Relaxed crystal structures

Zr3Sb2N2 (R-3m), relaxed in r2SCAN:
{"group": "R-3m", "cell": {"a": 3.267, "c": 42.491}, "sites": [["Zr", "3a", 0, 0, 0], ["Zr", "6c", 0, 0, 0.3949], ["N", "6c", 0, 0, 0.3026], ["Sb", "6c", 0, 0, 0.1187]]}

Zr3Sn2N2 (R-3m), relaxed in r2SCAN:
{"group": "R-3m", "cell": {"a": 3.267, "c": 38.154}, "sites": [["Zr", "3a", 0, 0, 0], ["Zr", "6c", 0, 0, 0.4027], ["N", "6c", 0, 0, 0.2998], ["Sn", "6c", 0, 0, 0.1323]]}

In3Zr6N4 (P63/mmc), relaxed in r2SCAN:
{"group": "P6_3/mmc", "cell": {"a": 3.259, "c": 46.112}, "sites": [["In", "4f", "1/3", "2/3", 0.0287], ["Zr", "4e", 0, 0, 0.0829], ["N", "4f", "1/3", "2/3", 0.611], ["Zr", "4f", "1/3", "2/3", 0.1395], ["N", "4e", 0, 0, 0.1679], ["Zr", "4f", "1/3", "2/3", 0.6961], ["In", "2c", "1/3", "2/3", 0.25]]}

In3Zr6N4 (P-6m2), relaxed in r2SCAN:
{"group": "P-6m2", "cell": {"a": 3.264, "c": 23.134}, "sites": [["In", "1a", 0, 0, 0], ["Zr", "2h", "1/3", "2/3", 0.1074], ["N", "2i", "2/3", "1/3", 0.1633], ["Zr", "2g", 0, 0, 0.2198], ["N", "2h", "1/3", "2/3", 0.2767], ["Zr", "2i", "2/3", "1/3", 0.3323], ["In", "2g", 0, 0, 0.4388]]}

Pb4Zr9N6 (R-3m), relaxed in r2SCAN:
{"group": "R-3m", "cell": {"a": 3.272, "c": 104.164}, "sites": [["Zr", "3a", 0, 0, 0], ["N", "6c", 0, 0, 0.3457], ["Zr", "6c", 0, 0, 0.3081], ["Pb", "6c", 0, 0, 0.0492], ["Zr", "6c", 0, 0, 0.2601], ["N", "6c", 0, 0, 0.4194], ["Zr", "6c", 0, 0, 0.0985], ["N", "6c", 0, 0, 0.2224], ["Zr", "6c", 0, 0, 0.4568], ["Pb", "6c", 0, 0, 0.1491]]}

Pb4Zr9N6 (P-3m1), relaxed in r2SCAN:
{"group": "P-3m1", "cell": {"a": 3.269, "c": 34.714}, "sites": [["Zr", "1a", 0, 0, 0], ["N", "2d", "1/3", "2/3", 0.037], ["Zr", "2d", "1/3", "2/3", 0.9243], ["Pb", "2c", 0, 0, 0.1479], ["Zr", "2d", "1/3", "2/3", 0.7799], ["N", "2d", "1/3", "2/3", 0.2587], ["Zr", "2c", 0, 0, 0.296], ["N", "2d", "1/3", "2/3", 0.6667], ["Zr", "2d", "1/3", "2/3", 0.371], ["Pb", "2c", 0, 0, 0.4477]]}

Zr9Sn4N6 (R-3m), relaxed in r2SCAN:
{"group": "R-3m", "cell": {"a": 3.254, "c": 98.988}, "sites": [["Zr", "3a", 0, 0, 0], ["N", "6c", 0, 0, 0.3464], ["Zr", "6c", 0, 0, 0.3067], ["Sn", "6c", 0, 0, 0.0512], ["Zr", "6c", 0, 0, 0.2577], ["N", "6c", 0, 0, 0.4227], ["Zr", "6c", 0, 0, 0.1024], ["N", "6c", 0, 0, 0.218], ["Zr", "6c", 0, 0, 0.4625], ["Sn", "6c", 0, 0, 0.1535]]}

Pb5Zr12N8 (P-6m2), relaxed in r2SCAN:
{"group": "P-6m2", "cell": {"a": 3.267, "c": 44.864}, "sites": [["Pb", "1a", 0, 0, 0], ["Zr", "2h", "1/3", "2/3", 0.056], ["N", "2i", "2/3", "1/3", 0.0858], ["Zr", "2g", 0, 0, 0.1145], ["N", "2h", "1/3", "2/3", 0.1432], ["Zr", "2i", "2/3", "1/3", 0.1731], ["Pb", "2g", 0, 0, 0.229], ["Zr", "2i", "2/3", "1/3", 0.2849], ["N", "2h", "1/3", "2/3", 0.3148], ["Zr", "2g", 0, 0, 0.3435], ["N", "2i", "2/3", "1/3", 0.3723], ["Zr", "2h", "1/3", "2/3", 0.4018], ["Pb", "2g", 0, 0, 0.4606]]}

PbZr3N2 (P-6m2), relaxed in r2SCAN:
{"group": "P-6m2", "cell": {"a": 3.246, "c": 20.993}, "sites": [["Pb", "1a", 0, 0, 0], ["Zr", "2h", "1/3", "2/3", 0.1209], ["N", "2i", "2/3", "1/3", 0.1842], ["Zr", "2g", 0, 0, 0.2435], ["N", "2h", "1/3", "2/3", 0.3107], ["Zr", "2g", 0, 0, 0.3806], ["Pb", "1f", "2/3", "1/3", 0.5]]}

Pb6Zr15N10 (P-3m1), relaxed in r2SCAN:
{"group": "P-3m1", "cell": {"a": 3.266, "c": 55.263}, "sites": [["Zr", "1a", 0, 0, 0], ["N", "2d", "1/3", "2/3", 0.0233], ["Zr", "2d", "1/3", "2/3", 0.9524], ["Pb", "2c", 0, 0, 0.093], ["Zr", "2d", "1/3", "2/3", 0.8616], ["N", "2d", "1/3", "2/3", 0.1627], ["Zr", "2c", 0, 0, 0.1859], ["N", "2d", "1/3", "2/3", 0.7908], ["Zr", "2d", "1/3", "2/3", 0.2335], ["Pb", "2c", 0, 0, 0.2789], ["Zr", "2d", "1/3", "2/3", 0.3242], ["N", "2d", "1/3", "2/3", 0.6515], ["Zr", "2c", 0, 0, 0.3719], ["N", "2d", "1/3", "2/3", 0.3953], ["Zr", "2d", "1/3", "2/3", 0.581], ["Pb", "2c", 0, 0, 0.4672]]}
